Relaxed surfaces of V3Cr2B6 (Cmmm)

Miller indices refer to the conventional cell with roughly a = 2.9 Å, b = 20.9 Å, c = 3.0 Å. A slab's termination, or an adsorbate's site, needn't be the most stable one. Unless it was free, the lattice is the bulk crystal's, which may come from another functional.

A (131) slab (36 B, 12 Cr and 18 V atoms), relaxed in PBEsol:
66
Lattice="4.1678 0 0 -1.0605 10.9101 0 0 0 25.5097" pbc="T T F"
B 1.026 3.906 7.356
B -0.081 8.001 7.428
B -0.002 0.969 7.541
B -0.061 2.64 7.742
Cr 3.065 4.46 7.685
V 1.968 8.561 7.685
V 2.014 1.846 7.868
V 0.96 6.019 7.931
B 3.044 6.679 7.896
Cr -0.092 10.092 8.146
B 1.992 10.735 8.084
B 3.126 3.187 9.275
B 2.031 7.291 9.386
B 2.067 0.377 9.49
Cr 1.006 3.832 9.521
V -0.06 7.933 9.613
V -0.019 1.207 9.79
V 3.081 5.393 9.867
B 2.065 2.026 10.018
Cr 2.035 9.473 10.028
B 0.996 6.03 10.098
B -0.041 10.1 10.243
B 1.034 2.618 11.292
B -0.035 6.688 11.403
Cr 3.115 3.234 11.473
B 3.094 10.684 11.511
V 2.045 7.321 11.59
V 2.072 0.597 11.77
V 1.03 4.786 11.91
B -0.009 1.426 12.012
Cr -0.036 8.862 12.046
B 3.106 5.418 12.104
B 2.051 9.484 12.223
B 3.128 2.024 13.287
B 2.073 6.089 13.405
Cr 1.047 2.645 13.464
B 1.021 10.081 13.498
V -0.019 6.721 13.599
V 0 0 13.74
V 3.134 4.186 13.919
B 2.085 0.823 13.998
Cr 2.064 8.273 14.036
B 1.046 4.819 14.107
B -0.023 8.89 14.218
B 1.052 1.407 15.267
B 0.015 5.477 15.411
Cr 3.144 2.034 15.482
B 3.113 9.482 15.492
V 2.098 6.115 15.643
V 1.03 10.3 15.72
V 1.071 3.574 15.896
B 0.004 0.22 16.019
Cr 0.005 7.675 15.989
B 3.148 4.216 16.124
B 2.053 8.32 16.235
B 3.187 0.772 17.426
Cr 1.103 1.415 17.363
B 2.135 4.829 17.613
V 0.051 5.488 17.579
V 3.165 9.662 17.642
V 3.211 2.947 17.824
Cr 2.114 7.047 17.825
B 1.072 8.868 17.768
B 1.013 10.539 17.969
B 1.092 3.507 18.082
B -0.015 7.602 18.154

A (111) slab (30 B, 10 Cr and 15 V atoms), relaxed in PBEsol:
55
Lattice="4.1678 0 0 1.0358 10.5046 0 0 0 24.5715" pbc="T T F"
B 1.043 2.167 7.316
Cr 3.082 2.784 7.553
V 0.957 4.306 7.57
B 3.084 4.962 7.558
B 4.125 1.012 7.964
B 1.057 9.836 8.085
V 2.036 0.259 8.239
B 2.031 5.978 8.513
V 4.108 6.553 8.775
B 4.112 8.804 8.833
Cr 2.027 8.209 9.015
B 3.146 1.851 9.369
Cr 1.026 2.547 9.462
V 3.095 4.126 9.578
B 1.021 4.826 9.633
B 3.129 9.636 10.106
V 0.002 0.014 10.246
B 2.083 0.855 10.312
B 4.153 5.709 10.764
V 2.068 6.365 10.819
Cr 4.159 7.972 10.993
B 2.078 8.618 11.059
B 1.057 1.691 11.458
Cr 3.135 2.335 11.503
V 1.041 3.932 11.655
B 3.129 4.592 11.724
B 1.048 9.44 12.195
V 3.132 10.298 12.286
B 4.18 0.651 12.377
B 2.099 5.499 12.848
V 4.187 6.16 12.917
Cr 2.093 7.756 13.068
B 4.171 8.4 13.114
B 3.15 1.473 13.513
Cr 1.069 2.119 13.578
V 3.16 3.726 13.753
B 1.075 4.382 13.807
B 3.145 9.236 14.26
V 1.059 10.077 14.326
B 2.099 0.455 14.465
B 4.208 5.266 14.939
V 2.133 5.965 14.993
Cr 4.202 7.544 15.109
B 2.082 8.24 15.202
Cr 3.201 1.882 15.557
B 1.116 1.287 15.739
V 1.12 3.539 15.797
B 3.197 4.114 16.058
V 3.192 9.832 16.333
B 4.171 0.255 16.486
B 1.103 9.079 16.607
B 2.145 5.129 17.014
V 4.272 5.785 17.002
Cr 2.146 7.307 17.019
B 4.186 7.924 17.255

A (101) slab (60 B, 20 Cr and 30 V atoms), relaxed in PBEsol:
110
Lattice="4.1678 0 0 0 20.9055 0 0 0 23.9373" pbc="T T F"
B 2.114 0.832 7.321
B 4.148 5.752 7.268
V 2.018 6.413 7.344
B 2.115 8.574 7.288
B 2.115 12.331 7.288
V 2.018 14.492 7.344
B 4.148 15.154 7.268
B 2.114 20.073 7.321
V 4.147 0 7.459
Cr 4.137 7.92 7.462
Cr 4.137 12.986 7.462
B 3.092 4.657 8.127
B 1.023 9.595 8.124
B 1.023 11.311 8.124
B 3.092 16.248 8.127
B 1.026 1.826 8.16
B 1.026 19.08 8.16
V 1.003 4.058 8.336
V 3.1 10.453 8.33
V 1.003 16.847 8.336
Cr 3.115 2.391 8.421
Cr 3.115 18.515 8.421
B 2.084 5.698 9.348
B 2.084 15.207 9.348
V 2.106 0 9.447
B 0.044 0.874 9.391
V 4.157 6.397 9.358
Cr 2.081 7.984 9.391
B 0.029 8.684 9.362
B 0.029 12.221 9.362
Cr 2.081 12.922 9.391
V 4.157 14.509 9.358
B 0.044 20.032 9.391
B 3.148 1.794 10.424
Cr 1.062 2.444 10.422
V 3.131 4.053 10.387
B 1.048 4.712 10.394
B 3.13 9.591 10.38
V 1.063 10.453 10.369
B 3.13 11.315 10.38
B 1.048 16.194 10.394
V 3.131 16.852 10.387
Cr 1.062 18.462 10.422
B 3.148 19.112 10.424
V 2.099 6.396 11.445
Cr 0.021 7.999 11.433
B 2.109 8.645 11.446
B 2.109 12.26 11.446
Cr 0.021 12.907 11.433
V 2.099 14.509 11.445
V 0.039 0 11.474
B 2.122 0.863 11.483
B 0.022 5.73 11.452
B 0.022 15.175 11.452
B 2.122 20.043 11.483
B 1.073 1.807 12.491
Cr 3.161 2.454 12.505
V 1.082 4.056 12.492
B 3.16 4.722 12.486
B 1.059 9.59 12.454
V 3.143 10.453 12.463
B 1.059 11.316 12.454
B 3.16 16.183 12.486
V 1.082 16.849 12.492
Cr 3.161 18.452 12.505
B 1.073 19.098 12.491
B 2.134 5.741 13.543
Cr 2.119 8.009 13.515
B 0.033 8.659 13.514
B 0.033 12.247 13.514
Cr 2.119 12.897 13.515
B 2.134 15.165 13.543
V 2.119 0 13.569
B 0.051 0.862 13.557
V 0.05 6.4 13.551
V 0.05 14.506 13.551
B 0.051 20.043 13.557
Cr 1.1 2.469 14.546
B 3.138 9.579 14.546
V 1.076 10.453 14.491
B 3.138 11.326 14.546
Cr 1.1 18.437 14.546
B 3.152 1.769 14.576
V 3.192 4.056 14.579
B 1.098 4.754 14.589
B 1.098 16.151 14.589
V 3.192 16.849 14.579
B 3.152 19.137 14.576
Cr 0.066 8.062 15.516
Cr 0.066 12.843 15.516
V 0.082 0 15.607
V 2.178 6.394 15.601
V 2.178 14.511 15.601
B 2.158 0.858 15.813
B 0.089 5.796 15.81
B 2.156 8.627 15.777
B 2.156 12.279 15.777
B 0.089 15.11 15.81
B 2.158 20.048 15.813
Cr 3.212 2.533 16.475
V 3.202 10.453 16.478
Cr 3.212 18.373 16.475
B 1.067 1.879 16.649
V 1.163 4.039 16.594
B 1.068 9.62 16.617
B 1.068 11.285 16.617
V 1.163 16.866 16.594
B 1.067 19.027 16.649
B 3.201 4.701 16.669
B 3.201 16.205 16.669

A (010) slab (6 B, 2 Cr and 3 V atoms), relaxed in PBEsol with the first 3 atoms held:
11
Lattice="2.9383 0 0 0 2.9558 0 0 0 23.4031" pbc="T T F"
B 0 1.478 10.589
B 1.469 1.478 11.521
Cr 0 0 12.17
Cr 0 0 7.426
B 1.469 1.478 7.838
B 0 1.478 8.844
V 1.469 0 9.738
V 1.469 1.478 13.79
B 0 0 14.48
B 1.469 0 15.448
V 0 1.478 16.097

A (151) slab (36 B, 12 Cr and 18 V atoms), relaxed in PBEsol with the first 24 atoms held:
66
Lattice="4.1678 0 0 1.0111 11.6791 0 0 0 25.4441" pbc="T T F"
B 1.011 6.549 10.704
B 4.155 0.156 11.01
Cr 2.047 9.956 11.237
B 1.023 3.002 11.264
V 2.072 0.93 11.395
B 4.131 10.536 11.527
Cr 3.107 3.583 11.554
B 4.155 1.703 11.781
B 4.143 6.989 12.087
V 1.023 5.023 12.272
V 2.059 7.585 12.384
B 3.107 5.62 12.569
B 3.095 10.906 12.875
B 3.12 2.072 13.129
Cr 4.143 9.026 13.102
V 0 0 13.261
Cr 1.036 2.653 13.419
B 2.059 9.607 13.392
B 2.084 0.773 13.646
B 2.072 6.059 13.952
V 3.12 4.094 14.137
V 4.155 6.656 14.249
B 1.036 4.69 14.434
B 1.023 9.976 14.74
B 4.16 2.004 7.296
B 1.028 4.93 7.619
Cr 0.975 0.231 7.661
B 3.08 0.794 7.743
V 2.009 2.827 7.788
B 4.106 3.617 7.791
Cr 3.062 5.418 8.033
B 4.124 8.911 8.375
V 0.969 6.911 8.556
B 3.057 7.565 8.629
V 2.001 9.472 8.712
B 2.074 1.101 9.145
Cr 4.135 10.903 9.33
B 3.127 3.907 9.39
V 4.149 1.87 9.563
Cr 1.006 4.502 9.74
B 2.044 11.478 9.665
B 2.066 2.642 9.926
B 2.042 7.931 10.196
V 3.092 5.971 10.357
V 4.118 8.511 10.532
Cr 2.078 8.116 14.917
B 1.055 1.121 14.99
V 3.106 10.742 15.097
Cr 3.148 1.699 15.303
B 4.126 8.693 15.272
B 1.016 11.505 15.532
B 4.176 5.107 15.821
V 1.061 3.142 15.963
V 2.096 5.707 16.201
B 3.142 3.737 16.287
Cr 4.18 7.172 16.653
B 3.139 8.981 16.867
V 1.066 9.781 16.886
B 3.186 0.133 17.01
Cr 1.101 0.772 17.052
B 2.04 7.69 17.079
B 3.083 10.594 17.354
B 2.135 4.052 17.731
V 3.23 2.207 17.764
V 4.246 4.697 17.901
B 1.106 2.72 18.106
